Relaxed point defects in Bi3Ge3O11 (Pn-3)

Each is one defect in a periodic cell, named by the atoms that it adds and removes. Nearby atoms may have rearranged, and its site needn't be the most stable one. Unless it was free, the lattice is the bulk crystal's, which may come from another functional.

One O vacancy (Bi12Ge12O43, net moment 1.5 μB), relaxed in r2SCAN:
67
Lattice="9.1374 0 0 0 9.1374 0 0 0 9.1374" pbc="T T T"
Bi 4.591 4.623 0.05
O 0.848 6.87 0.337
O 3.697 6.819 0.358
Ge 6.956 2.265 0.692
O 6.769 0.384 0.845
Bi 3.421 1.038 0.831
O 6.687 4.162 0.91
O 6.832 6.845 1.022
Bi 1.162 3.685 1.096
O 1.342 1.385 1.334
O 3.36 3.234 1.372
O 4.884 5.436 2.236
O 7.806 2.284 2.284
O 8.748 5.406 2.289
Ge 6.826 5.451 2.314
O 2.23 5.59 2.282
Ge 0.819 6.853 2.284
Ge 3.657 6.853 2.284
O 2.23 8.117 2.286
O 4.884 8.27 2.333
Ge 6.826 8.255 2.255
O 8.748 8.3 2.279
O 3.36 1.335 3.197
O 1.342 3.183 3.234
Bi 1.162 0.884 3.473
O 6.832 6.861 3.547
O 6.687 0.407 3.659
Bi 3.421 3.53 3.738
O 6.769 4.185 3.723
Ge 6.956 2.304 3.876
O 0.848 6.836 4.231
O 3.697 6.887 4.211
Bi 4.591 9.083 4.518
Bi 0.037 4.609 4.617
O 5.42 2.241 4.865
O 8.369 2.249 4.937
O 2.277 4.917 5.439
O 2.347 8.8 5.399
Ge 2.289 6.858 5.456
O 2.356 2.325 5.59
Bi 5.596 5.581 5.611
Bi 8.109 8.084 5.593
O 7.774 5.923 5.933
O 5.888 7.812 5.886
Ge 2.31 0.881 6.816
O 4.256 0.855 6.8
O 6.876 3.525 6.821
O 0.396 3.712 6.839
O 0.396 0.857 6.867
O 6.876 1.043 6.885
Ge 5.474 2.284 6.853
Ge 8.312 2.284 6.853
Ge 2.31 3.688 6.891
O 4.256 3.713 6.906
O 1.025 6.853 6.853
O 3.536 6.853 6.853
O 5.888 5.895 7.82
O 7.774 7.783 7.773
O 2.356 2.243 8.116
Bi 8.109 5.622 8.114
Bi 5.596 8.125 8.095
Ge 2.289 6.848 8.25
O 2.347 4.906 8.307
O 2.277 8.789 8.267
O 5.42 2.328 8.841
O 8.369 2.319 8.769
Bi 0.037 9.097 9.089
